Relaxed structures: CuHgInTe3

In CuHgInTe3, every In atom was replaced by Al, Sc or Tl. Each began in the structure of CuHgInTe3, and the atoms and the lattice relaxed within its symmetry.

CuHgInTe3 (Cm), relaxed in PBEsol (our DFT code):
{"group": "Cm", "cell": {"a": 14.759, "b": 4.445, "c": 6.293, "beta": 115.23}, "sites": [["Cu", "2a", 0.4999, 0.5, 0.0001], ["Hg", "2a", 0.3395, 0, 0.3232], ["In", "2a", 0.1626, 0.5, 0.6388], ["Te", "2a", 0.1541, 0, 0.9112], ["Te", "2a", 0.346, 0.5, 0.6053], ["Te", "2a", 0.4998, 0, 0.1984]]}

CuHgInTe3 (Cm), relaxed in LDA (CP2K):
{"group": "Cm", "cell": {"a": 14.691, "b": 4.422, "c": 6.265, "beta": 115.24}, "sites": [["Cu", "2a", 0, 0, 0.9994], ["Hg", "2a", 0.3388, 0, 0.3556], ["In", "2a", 0.1631, 0.5, 0.687], ["Te", "2a", 0.0001, 0.5, 0.8001], ["Te", "2a", 0.1541, 0, 0.398], ["Te", "2a", 0.346, 0.5, 0.0871]]}

CuHgAlTe3 (Cm), relaxed in PBEsol (our DFT code):
{"group": "Cm", "cell": {"a": 14.404, "b": 4.344, "c": 6.186, "beta": 115.37}, "sites": [["Al", "2a", 0.1624, 0.5, 0.6383], ["Cu", "2a", 0.0028, 0, 0.0024], ["Hg", "2a", 0.3373, 0, 0.3216], ["Te", "2a", 0.0072, 0.5, 0.2177], ["Te", "2a", 0.1537, 0, 0.8858], ["Te", "2a", 0.3387, 0.5, 0.6112]]}

CuHgScTe3 (Cm), relaxed in PBEsol (our DFT code):
{"group": "Cm", "cell": {"a": 14.631, "b": 4.45, "c": 6.315, "beta": 115.51}, "sites": [["Cu", "2a", 0.4995, 0.5, 0.996], ["Hg", "2a", 0.3442, 0, 0.332], ["Sc", "2a", 0.1594, 0.5, 0.6417], ["Te", "2a", 0.0017, 0.5, 0.1972], ["Te", "2a", 0.1562, 0, 0.9071], ["Te", "2a", 0.3411, 0.5, 0.603]]}

CuHgTlTe3 (Cm), relaxed in PBEsol (our DFT code):
{"group": "Cm", "cell": {"a": 14.877, "b": 4.482, "c": 6.326, "beta": 115.14}, "sites": [["Cu", "2a", 0.4996, 0.5, 0.9993], ["Hg", "2a", 0.3395, 0, 0.3559], ["Te", "2a", 0.1544, 0, 0.3863], ["Te", "2a", 0.3497, 0.5, 0.0953], ["Te", "2a", 0.4964, 0, 0.8033], ["Tl", "2a", 0.1626, 0.5, 0.6871]]}

CuHgTlTe3 (Cm), relaxed in LDA (CP2K):
{"group": "Cm", "cell": {"a": 14.812, "b": 4.461, "c": 6.299, "beta": 115.13}, "sites": [["Cu", "2a", 0.4996, 0.5, 0.9985], ["Hg", "2a", 0.3388, 0, 0.3556], ["Te", "2a", 0.1542, 0, 0.3871], ["Te", "2a", 0.3497, 0.5, 0.0961], ["Te", "2a", 0.4965, 0, 0.802], ["Tl", "2a", 0.1632, 0.5, 0.6879]]}

CuHgTlTe3 (Cm), held on the lattice of CuHgInTe3, relaxed in r2SCAN (our DFT code):
{"group": "Cm", "cell": {"a": 14.894, "b": 4.483, "c": 6.353, "beta": 115.24}, "sites": [["Cu", "2a", 0.4995, 0.5, 0.0001], ["Hg", "2a", 0.3397, 0, 0.3228], ["Te", "2a", 0.1545, 0, 0.9205], ["Te", "2a", 0.3489, 0.5, 0.6042], ["Te", "2a", 0.497, 0, 0.192], ["Tl", "2a", 0.1624, 0.5, 0.6374]]}

CuHgTlTe3 (Cm), held on the lattice of CuHgInTe3, relaxed in PBEsol (our DFT code):
{"group": "Cm", "cell": {"a": 14.759, "b": 4.445, "c": 6.293, "beta": 115.23}, "sites": [["Cu", "2a", 0.4997, 0.5, 0.0009], ["Hg", "2a", 0.3391, 0, 0.3226], ["Te", "2a", 0.1543, 0, 0.9219], ["Te", "2a", 0.35, 0.5, 0.6044], ["Te", "2a", 0.4963, 0, 0.1896], ["Tl", "2a", 0.1627, 0.5, 0.6376]]}
